Relaxed point defects in Y2Mo3O12 (Pbcn)

Each is one defect in a periodic cell, named by the atoms that it adds and removes. Nearby atoms may have rearranged, and its site needn't be the most stable one. Unless it was free, the lattice is the bulk crystal's, which may come from another functional.

Hf in place of one Y atom (HfMo12O48Y7, charge +1), relaxed in r2SCAN:
68
Lattice="0 10.0194 0 0 0 10.1281 13.9813 0 0" pbc="T T T"
O 10.721 3.168 0.198
O 10.316 8.216 0.233
Hf 1.599 2.498 0.314
Y 5.335 7.515 0.331
O 13.611 3.124 0.634
O 7.453 8.215 0.678
O 12.099 5.589 0.849
O 8.927 0.646 0.881
Mo 12.045 3.855 1.123
Mo 8.988 8.928 1.166
O 7.849 3.744 1.392
O 13.227 8.768 1.367
O 1.195 0.887 1.579
O 5.825 5.784 1.685
O 2.173 3.555 2.014
O 4.677 8.61 2.197
Mo 6.979 4.759 2.541
Mo 0.091 9.815 2.492
O 11.782 3.549 2.831
O 9.249 8.623 2.878
O 12.9 0.771 3.355
O 8.137 5.781 3.384
O 6.123 3.744 3.7
O 0.978 8.835 3.65
Mo 1.985 3.918 3.772
Mo 4.971 8.92 3.908
O 1.922 5.651 4.075
O 5.004 0.637 4.215
O 0.483 3.201 4.307
O 6.519 8.226 4.356
O 3.295 3.219 4.703
Y 8.625 7.508 4.747
Y 12.34 2.485 4.762
O 3.701 8.178 4.888
O 10.304 1.797 5.308
O 10.687 6.8 5.273
Y 5.336 2.516 5.395
Y 1.658 7.506 5.383
O 13.516 6.859 5.713
O 7.441 1.794 5.766
O 12.088 4.37 5.933
O 8.932 9.37 5.969
Mo 8.98 1.087 6.246
Mo 12.001 6.112 6.215
O 7.839 6.264 6.438
O 13.216 1.278 6.477
O 5.801 4.248 6.758
O 1.219 9.265 6.816
O 2.206 6.279 7.245
O 4.626 1.469 7.331
Mo 6.966 5.272 7.6
Mo 0.085 0.293 7.656
O 11.752 6.439 7.932
O 9.222 1.399 7.963
O 8.109 4.239 8.459
O 12.913 9.291 8.491
O 6.117 6.315 8.74
O 0.919 1.358 8.847
Mo 4.858 1.159 9.042
Mo 1.981 5.971 8.963
O 1.883 4.202 9.309
O 4.907 9.446 9.316
O 0.487 6.737 9.449
O 6.399 1.848 9.513
Y 8.595 2.514 9.82
Y 12.345 7.516 9.815
O 3.295 6.691 9.872
O 3.5 1.883 9.995

Hf in place of one Y atom (HfMo12O48Y7, charge -1, atomic moments summing to 1.8 μB), relaxed in r2SCAN:
68
Lattice="0 10.0194 0 0 0 10.1281 13.9813 0 0" pbc="T T T"
O 10.692 3.157 0.179
O 10.302 8.208 0.214
Hf 1.581 2.488 0.296
Y 5.296 7.527 0.322
O 13.606 3.122 0.624
O 7.449 8.198 0.676
O 12.086 5.597 0.843
O 8.917 0.636 0.866
Mo 12.033 3.846 1.121
Mo 8.986 8.915 1.154
O 7.85 3.758 1.392
O 13.184 8.761 1.38
O 1.174 0.884 1.577
O 5.82 5.793 1.701
O 2.169 3.52 2.025
O 4.676 8.607 2.214
Mo 6.978 4.765 2.547
Mo 0.093 9.802 2.505
O 11.794 3.539 2.848
O 9.252 8.621 2.875
O 12.903 0.764 3.399
O 8.14 5.789 3.391
O 6.137 3.739 3.708
O 1.015 8.808 3.651
Mo 1.992 3.934 3.769
Mo 4.976 8.919 3.925
O 1.934 5.683 4.043
O 5.018 0.639 4.221
O 0.476 3.242 4.33
O 6.531 8.224 4.364
O 3.323 3.239 4.705
Y 8.643 7.516 4.741
Y 12.375 2.473 4.755
O 3.727 8.177 4.922
O 10.293 1.817 5.295
O 10.673 6.785 5.261
Y 5.303 2.522 5.413
Y 1.647 7.503 5.384
O 7.436 1.811 5.744
O 13.503 6.837 5.713
O 8.928 9.379 5.95
O 12.068 4.356 5.96
Mo 8.974 1.102 6.23
Mo 11.988 6.1 6.224
O 7.849 6.291 6.439
O 13.177 1.298 6.492
O 5.81 4.27 6.754
O 1.213 9.251 6.785
O 2.189 6.273 7.206
O 4.638 1.484 7.319
Mo 0.075 0.279 7.646
Mo 6.979 5.286 7.599
O 11.719 6.444 7.931
O 9.204 1.41 7.95
O 8.125 4.249 8.448
O 12.898 9.259 8.485
O 6.139 6.323 8.75
O 0.933 1.328 8.844
Mo 1.986 5.966 8.948
Mo 4.875 1.171 9.047
O 1.883 4.195 9.32
O 4.951 9.439 9.326
O 0.47 6.725 9.443
O 6.422 1.87 9.543
Y 8.605 2.518 9.821
Y 12.388 7.506 9.835
O 3.328 6.687 9.867
O 3.513 1.884 9.995

Hf in place of one Y atom (HfMo12O48Y7, charge -3), relaxed in r2SCAN:
68
Lattice="0 10.0194 0 0 0 10.1281 13.9813 0 0" pbc="T T T"
O 10.704 3.133 0.181
O 10.303 8.203 0.198
Hf 1.599 2.481 0.315
Y 5.3 7.525 0.332
O 13.626 3.135 0.645
O 7.445 8.202 0.684
O 8.926 0.644 0.872
O 12.083 5.597 0.852
Mo 12.038 3.836 1.135
Mo 8.993 8.915 1.157
O 7.872 3.764 1.38
O 13.172 8.755 1.386
O 1.167 0.883 1.589
O 5.824 5.795 1.714
O 2.187 3.511 2.039
O 4.677 8.598 2.218
Mo 6.994 4.762 2.549
Mo 0.092 9.79 2.521
O 11.797 3.528 2.869
O 9.265 8.622 2.886
O 12.917 0.762 3.435
O 8.163 5.787 3.395
O 6.154 3.724 3.708
O 1.015 8.785 3.67
Mo 2.002 3.941 3.784
Mo 4.983 8.917 3.934
O 1.94 5.698 4.059
O 5.04 0.648 4.22
O 0.483 3.234 4.344
O 6.544 8.214 4.368
O 3.346 3.251 4.725
Y 8.651 7.52 4.741
Y 12.389 2.475 4.772
O 3.731 8.176 4.946
O 10.309 1.826 5.281
O 10.678 6.785 5.261
Y 5.317 2.521 5.42
Y 1.658 7.504 5.401
O 13.516 6.84 5.75
O 7.445 1.82 5.75
O 12.076 4.353 5.978
O 8.937 9.372 5.952
Mo 8.99 1.104 6.227
Mo 11.988 6.102 6.244
O 7.866 6.312 6.449
O 13.181 1.312 6.51
O 5.819 4.279 6.748
O 1.22 9.257 6.785
O 2.201 6.277 7.215
O 4.661 1.496 7.315
Mo 6.993 5.291 7.603
Mo 0.074 0.276 7.665
O 9.225 1.416 7.953
O 11.691 6.451 7.951
O 8.144 4.243 8.445
O 12.899 9.242 8.503
O 6.143 6.317 8.766
O 0.933 1.314 8.874
Mo 1.994 5.959 8.96
Mo 4.888 1.162 9.052
O 1.891 4.184 9.331
O 4.945 9.418 9.332
O 6.453 1.851 9.542
O 0.459 6.704 9.452
Y 8.616 2.513 9.817
O 3.333 6.677 9.897
Y 12.387 7.496 9.85
O 3.521 1.873 10.009

Hf in place of one Y atom (HfMo12O48Y7, charge -2, atomic moments summing to 0.9 μB), loosely relaxed in r2SCAN:
68
Lattice="0 10.0194 0 0 0 10.1281 13.9813 0 0" pbc="T T T"
O 10.694 3.147 0.168
O 10.302 8.205 0.196
Hf 1.583 2.478 0.292
Y 5.294 7.526 0.324
O 13.608 3.121 0.619
O 7.45 8.195 0.677
O 12.081 5.596 0.837
O 8.918 0.64 0.859
Mo 12.031 3.84 1.12
Mo 8.99 8.916 1.147
O 7.865 3.774 1.379
O 13.177 8.737 1.39
O 1.165 0.874 1.562
O 5.812 5.794 1.705
O 2.168 3.51 2.026
O 4.674 8.591 2.222
Mo 6.982 4.768 2.544
Mo 0.095 9.788 2.506
O 11.801 3.536 2.853
O 9.266 8.623 2.871
O 12.917 0.757 3.414
O 8.149 5.796 3.387
O 1.029 8.786 3.644
O 6.142 3.736 3.704
Mo 1.997 3.938 3.766
Mo 4.984 8.923 3.931
O 1.95 5.691 4.029
O 5.022 0.648 4.225
O 0.48 3.246 4.334
O 6.551 8.24 4.361
O 3.331 3.245 4.709
Y 8.65 7.519 4.732
Y 12.388 2.47 4.751
O 3.735 8.172 4.931
O 10.303 1.827 5.285
O 10.678 6.777 5.251
Y 5.311 2.53 5.417
Y 1.66 7.5 5.38
O 7.45 1.814 5.728
O 13.512 6.83 5.7
O 8.95 9.381 5.944
O 12.074 4.348 5.964
Mo 8.986 1.107 6.222
Mo 11.995 6.095 6.217
O 7.864 6.318 6.444
O 13.168 1.297 6.489
O 5.82 4.292 6.734
O 1.213 9.243 6.774
O 2.182 6.262 7.198
O 4.674 1.515 7.313
Mo 0.071 0.272 7.642
Mo 6.989 5.299 7.596
O 9.22 1.418 7.941
O 11.726 6.45 7.924
O 8.139 4.251 8.435
O 12.896 9.251 8.494
O 0.928 1.324 8.839
O 6.143 6.329 8.752
Mo 1.988 5.959 8.945
Mo 4.882 1.168 9.049
O 1.88 4.185 9.315
O 0.467 6.717 9.443
O 4.94 9.431 9.355
O 6.447 1.87 9.521
Y 8.602 2.522 9.814
Y 12.389 7.502 9.836
O 3.326 6.676 9.877
O 3.498 1.864 9.993

Hf in place of one Y atom (HfMo12O48Y7, atomic moments summing to 0.9 μB), relaxed in r2SCAN:
68
Lattice="0 10.0194 0 0 0 10.1281 13.9813 0 0" pbc="T T T"
O 10.704 3.161 0.178
O 10.316 8.208 0.221
Hf 1.585 2.497 0.296
Y 5.313 7.522 0.325
O 13.606 3.107 0.613
O 7.458 8.199 0.665
O 12.106 5.591 0.842
O 8.926 0.634 0.866
Mo 12.041 3.845 1.115
Mo 8.993 8.914 1.153
O 7.855 3.75 1.397
O 13.21 8.763 1.371
O 1.181 0.884 1.572
O 5.827 5.787 1.689
O 2.175 3.53 2.019
O 4.685 8.612 2.208
Mo 6.981 4.762 2.544
Mo 0.101 9.802 2.496
O 11.815 3.549 2.842
O 9.255 8.616 2.87
O 12.914 0.761 3.385
O 8.136 5.786 3.39
O 6.128 3.744 3.703
O 1.008 8.825 3.654
Mo 1.993 3.926 3.765
Mo 4.977 8.922 3.92
O 1.936 5.666 4.041
O 4.997 0.64 4.226
O 0.493 3.219 4.323
O 6.531 8.238 4.366
Y 12.365 2.477 4.749
O 3.314 3.237 4.702
Y 8.639 7.514 4.741
O 3.721 8.165 4.901
O 10.307 1.81 5.307
O 10.678 6.782 5.267
Y 5.323 2.522 5.407
Y 1.656 7.496 5.38
O 7.445 1.804 5.738
O 13.505 6.852 5.686
O 12.09 4.36 5.944
O 8.943 9.377 5.953
Mo 8.98 1.097 6.233
Mo 12.002 6.102 6.211
O 7.853 6.278 6.439
O 13.214 1.285 6.476
O 5.81 4.264 6.754
O 1.215 9.257 6.784
O 2.178 6.266 7.211
O 4.641 1.479 7.325
Mo 0.087 0.282 7.646
Mo 6.978 5.283 7.599
O 11.757 6.441 7.923
O 9.206 1.405 7.952
O 8.116 4.245 8.458
O 12.918 9.276 8.487
O 6.135 6.327 8.739
O 0.942 1.335 8.833
Mo 4.872 1.169 9.046
Mo 1.992 5.972 8.952
O 1.877 4.201 9.323
O 4.928 9.445 9.322
O 0.486 6.745 9.444
O 6.412 1.862 9.542
Y 8.607 2.515 9.824
Y 12.383 7.498 9.827
O 3.322 6.682 9.877
O 3.51 1.881 9.988

Hf in place of one Y atom (HfMo12O48Y7, charge +1), loosely relaxed in HSE06:
68
Lattice="0 10.0194 0 0 0 10.1281 13.9813 0 0" pbc="T T T"
O 10.688 3.149 0.245
Hf 1.573 2.497 0.299
Y 5.359 7.514 0.317
O 10.348 8.198 0.275
O 13.562 3.097 0.538
O 7.494 8.192 0.58
O 8.927 0.603 0.839
O 12.095 5.551 0.812
Mo 12.041 3.835 1.096
Mo 8.988 8.903 1.134
O 7.871 3.741 1.426
O 13.203 8.759 1.411
O 1.149 0.874 1.548
O 5.865 5.774 1.655
O 2.074 3.531 2.043
O 4.775 8.593 2.226
Mo 6.98 4.752 2.539
Mo 0.09 9.806 2.493
O 11.88 3.533 2.802
O 9.149 8.601 2.845
O 12.944 0.76 3.389
O 8.093 5.771 3.415
O 1.001 8.838 3.617
O 6.101 3.741 3.661
Mo 1.981 3.892 3.795
Mo 4.973 8.899 3.939
O 1.921 5.605 4.116
O 5.007 0.598 4.258
O 0.531 3.175 4.411
O 6.478 8.2 4.458
O 3.326 3.206 4.654
Y 12.363 2.493 4.775
Y 8.603 7.509 4.762
O 3.667 8.155 4.845
O 10.338 1.813 5.35
O 10.655 6.815 5.32
Y 5.362 2.517 5.378
Y 1.63 7.503 5.37
O 13.472 6.892 5.614
O 7.486 1.823 5.664
O 12.09 4.415 5.891
O 8.933 9.414 5.924
Mo 8.979 1.113 6.217
Mo 12.006 6.139 6.187
O 13.185 1.278 6.509
O 7.863 6.268 6.476
O 5.844 4.26 6.727
O 1.173 9.278 6.783
O 2.106 6.302 7.279
O 4.73 1.49 7.361
Mo 6.968 5.28 7.601
Mo 0.078 0.301 7.652
O 9.125 1.42 7.931
O 11.854 6.464 7.902
O 8.067 4.249 8.492
O 12.953 9.302 8.524
O 6.096 6.316 8.705
O 0.94 1.36 8.805
Mo 1.977 5.992 8.992
Mo 4.866 1.182 9.067
O 1.878 4.24 9.347
O 4.918 9.487 9.353
O 6.362 1.873 9.61
O 0.529 6.756 9.551
Y 8.575 2.512 9.836
O 3.327 6.699 9.826
Y 12.368 7.51 9.829
O 3.477 1.901 9.956

Hf in place of one Y atom (HfMo12O48Y7, atomic moments summing to 0.9 μB), loosely relaxed in HSE06:
68
Lattice="0 10.0194 0 0 0 10.1281 13.9813 0 0" pbc="T T T"
Hf 1.594 2.562 0.245
O 10.693 3.121 0.254
Y 5.311 7.486 0.323
O 10.354 8.156 0.266
O 13.56 3.083 0.584
O 7.508 8.138 0.595
O 8.932 0.571 0.806
O 12.087 5.53 0.805
Mo 12.041 3.823 1.112
Mo 9.002 8.863 1.122
O 7.878 3.732 1.416
O 13.185 8.771 1.439
O 1.145 0.868 1.543
O 5.863 5.751 1.679
O 2.105 3.502 2.053
O 4.782 8.607 2.232
Mo 6.991 4.736 2.543
Mo 0.099 9.827 2.499
O 11.85 3.556 2.825
O 9.184 8.58 2.843
O 12.955 0.797 3.404
O 8.106 5.759 3.417
O 1.023 8.869 3.624
O 6.125 3.716 3.67
Mo 1.995 3.912 3.785
Mo 4.97 8.905 3.944
O 1.925 5.633 4.043
O 4.974 0.607 4.273
O 0.537 3.213 4.416
O 6.488 8.226 4.463
O 3.345 3.252 4.668
Y 8.604 7.516 4.745
Y 12.381 2.506 4.772
O 3.68 8.138 4.844
O 10.33 1.837 5.329
O 10.629 6.793 5.309
Y 5.348 2.516 5.393
Y 1.623 7.485 5.389
O 13.439 6.917 5.572
O 7.478 1.812 5.665
O 12.096 4.415 5.905
O 8.957 9.417 5.911
Mo 8.987 1.118 6.203
Mo 11.997 6.145 6.18
O 13.175 1.311 6.511
O 7.863 6.27 6.471
O 5.852 4.254 6.733
O 1.152 9.294 6.766
O 2.029 6.305 7.181
O 4.715 1.484 7.353
Mo 0.067 0.316 7.648
Mo 6.988 5.268 7.603
O 9.15 1.425 7.917
O 11.835 6.488 7.884
O 8.1 4.234 8.478
O 12.919 9.343 8.512
O 6.126 6.292 8.72
O 0.942 1.363 8.796
Mo 2.022 6.024 8.953
Mo 4.888 1.16 9.061
O 4.969 9.461 9.329
O 1.877 4.192 9.365
O 0.499 6.819 9.507
O 6.384 1.874 9.589
Y 8.589 2.485 9.835
Y 12.477 7.494 9.825
O 3.359 6.681 9.936
O 3.516 1.844 9.97

Hf in place of one Y atom (HfMo12O48Y7, charge -1, atomic moments summing to 1.7 μB), loosely relaxed in HSE06:
68
Lattice="0 10.0194 0 0 0 10.1281 13.9813 0 0" pbc="T T T"
O 10.66 3.139 0.221
Hf 1.559 2.487 0.28
Y 5.307 7.536 0.3
O 10.329 8.182 0.256
O 13.555 3.093 0.531
O 7.49 8.165 0.582
O 8.917 0.589 0.825
O 12.079 5.558 0.81
Mo 12.028 3.824 1.099
Mo 8.984 8.886 1.123
O 7.874 3.761 1.426
O 13.156 8.75 1.428
O 1.133 0.863 1.542
O 5.862 5.784 1.668
O 2.07 3.493 2.057
O 4.773 8.588 2.245
Mo 6.978 4.76 2.543
Mo 0.095 9.791 2.507
O 11.885 3.538 2.824
O 9.156 8.595 2.843
O 12.942 0.754 3.425
O 8.095 5.78 3.423
O 1.045 8.806 3.615
O 6.118 3.741 3.67
Mo 1.986 3.908 3.793
Mo 4.981 8.899 3.954
O 1.934 5.639 4.092
O 5.025 0.6 4.262
O 0.517 3.22 4.43
O 6.492 8.198 4.465
O 3.361 3.23 4.656
Y 12.408 2.475 4.763
Y 8.621 7.52 4.753
O 3.699 8.156 4.878
O 10.319 1.838 5.338
O 10.636 6.8 5.308
Y 5.318 2.521 5.401
Y 1.619 7.498 5.374
O 7.481 1.844 5.644
O 13.454 6.866 5.618
O 12.057 4.4 5.917
O 8.929 9.426 5.906
Mo 8.972 1.13 6.2
Mo 11.989 6.124 6.196
O 13.139 1.3 6.525
O 7.874 6.295 6.476
O 5.858 4.286 6.719
O 1.167 9.263 6.751
O 2.091 6.287 7.235
O 4.747 1.504 7.344
Mo 0.066 0.287 7.642
Mo 6.983 5.295 7.6
O 9.111 1.432 7.916
O 11.817 6.462 7.901
O 8.088 4.262 8.48
O 12.932 9.27 8.519
O 6.12 6.323 8.712
O 0.948 1.333 8.802
Mo 1.986 5.985 8.973
Mo 4.888 1.197 9.075
O 1.877 4.232 9.353
O 4.964 9.477 9.359
O 0.515 6.742 9.55
O 6.391 1.904 9.642
Y 8.583 2.512 9.839
O 3.358 6.695 9.831
Y 12.424 7.505 9.853
O 3.494 1.901 9.962

Hf in place of one Y atom (HfMo12O48Y7, charge -3), loosely relaxed in HSE06:
68
Lattice="0 10.0194 0 0 0 10.1281 13.9813 0 0" pbc="T T T"
O 10.671 3.114 0.226
O 10.33 8.17 0.243
Hf 1.591 2.465 0.3
Y 5.315 7.55 0.294
O 13.56 3.09 0.583
O 7.495 8.164 0.639
O 8.935 0.594 0.823
O 12.06 5.553 0.821
Mo 12.023 3.814 1.117
Mo 9.005 8.887 1.141
O 7.903 3.789 1.419
O 13.125 8.726 1.45
O 1.132 0.824 1.557
O 5.854 5.787 1.7
O 2.075 3.447 2.079
O 4.742 8.571 2.262
Mo 0.095 9.762 2.523
Mo 6.994 4.768 2.553
O 11.842 3.524 2.846
O 9.21 8.612 2.871
O 12.944 0.732 3.447
O 8.119 5.792 3.43
O 1.059 8.786 3.632
O 6.153 3.733 3.678
Mo 1.99 3.915 3.809
Mo 4.987 8.902 3.96
O 1.921 5.661 4.112
O 5.036 0.607 4.247
O 0.505 3.203 4.427
O 6.517 8.21 4.442
O 3.396 3.256 4.673
Y 12.43 2.464 4.769
Y 8.638 7.532 4.75
O 3.72 8.164 4.918
O 10.322 1.862 5.314
O 10.656 6.804 5.292
Y 5.306 2.528 5.444
Y 1.645 7.486 5.407
O 7.486 1.843 5.674
O 13.468 6.868 5.663
O 12.064 4.397 5.936
O 8.953 9.426 5.91
Mo 8.992 1.139 6.199
Mo 11.989 6.122 6.211
O 13.136 1.315 6.531
O 7.903 6.341 6.479
O 5.885 4.318 6.701
O 1.162 9.272 6.742
O 2.124 6.309 7.243
O 4.751 1.543 7.322
Mo 7.015 5.313 7.6
Mo 0.048 0.276 7.657
O 9.174 1.454 7.91
O 11.777 6.456 7.911
O 8.133 4.269 8.463
O 12.902 9.245 8.527
O 6.144 6.33 8.728
O 0.919 1.312 8.835
Mo 1.992 5.968 8.987
Mo 4.896 1.187 9.076
O 1.882 4.211 9.372
O 4.984 9.443 9.403
O 0.486 6.71 9.53
O 6.455 1.912 9.575
Y 8.556 2.508 9.825
O 3.384 6.656 9.843
Y 12.428 7.496 9.861
O 3.487 1.874 10
